Relaxed point defects in Ca2Pt6Ge (C2/m)

Each is one defect in a periodic cell, named by the atoms that it adds and removes. Nearby atoms may have rearranged, and its site needn't be the most stable one. Unless it was free, the lattice is the bulk crystal's, which may come from another functional.

One interstitial S atom (Ca16Ge8Pt48S), relaxed in r2SCAN with the lattice free:
73
Lattice="0 -11.1722 0 8.1393 5.5861 6.0693 5.0646 22.3445 18.2807" pbc="T T T"
Pt 0.882 -7.018 1.883
Pt 0.882 -4.158 1.883
Pt 0.868 -1.425 1.853
Pt 0.868 1.421 1.853
Pt 2.579 -1.555 4.023
Pt 2.579 1.552 4.023
Pt 2.469 -4.26 4.177
Pt 4.966 -2.828 4.17
Pt 4.966 2.825 4.17
Pt 2.469 4.257 4.177
Ca 4.941 -5.588 5.177
Ca 4.901 -0.002 5.238
S 1.676 -0.002 5.334
Ge 3.367 -2.866 6.094
Ge 3.367 2.862 6.094
Ca 6.583 -2.805 6.9
Ca 6.583 2.801 6.9
Pt 4.269 -1.406 7.947
Pt 4.269 1.402 7.947
Pt 6.51 5.584 7.906
Pt 6.594 -0.002 7.975
Pt 4.177 4.243 7.969
Pt 4.177 6.926 7.969
Pt 7.965 5.584 10.145
Pt 3.352 2.762 10.25
Pt 3.352 8.407 10.25
Pt 8.214 -0.002 10.268
Pt 5.764 1.427 10.286
Pt 5.682 4.125 10.282
Pt 5.682 7.044 10.282
Pt 5.764 9.741 10.286
Ca 8.232 2.812 11.328
Ca 3.348 5.584 11.316
Ca 8.232 8.356 11.328
Ca 3.388 11.17 11.377
Ge 6.508 5.584 12.184
Ge 6.616 11.17 12.165
Ca 5.007 8.384 13.019
Ca 9.844 11.17 12.982
Ca 5.007 13.956 13.019
Ca 9.949 5.584 14.049
Pt 7.428 7.033 14.047
Pt 9.854 8.442 14.038
Pt 9.854 13.899 14.038
Pt 7.428 15.308 14.047
Pt 7.467 9.741 14.05
Pt 5.028 11.17 14.068
Pt 7.467 12.6 14.05
Pt 4.993 16.757 14.098
Pt 9.046 9.809 16.36
Pt 6.691 11.17 16.358
Pt 9.046 12.532 16.36
Pt 9.001 15.374 16.415
Pt 6.663 16.757 16.368
Pt 9.001 18.139 16.415
Ca 6.663 13.947 17.422
Ca 6.663 19.566 17.422
Ge 5.075 11.17 18.247
Ge 9.97 13.93 18.237
Ge 9.97 19.583 18.237
Ge 5.082 16.757 18.274
Ca 8.305 16.757 19.101
Ca 8.32 22.343 19.123
Pt 10.787 12.533 20.146
Pt 8.356 14.018 20.099
Pt 10.781 15.401 20.133
Pt 10.781 18.112 20.133
Pt 8.356 19.495 20.099
Pt 10.787 20.98 20.146
Pt 12.387 15.328 22.425
Pt 12.387 18.186 22.425
Pt 12.362 20.911 22.464
Pt 12.362 23.775 22.464
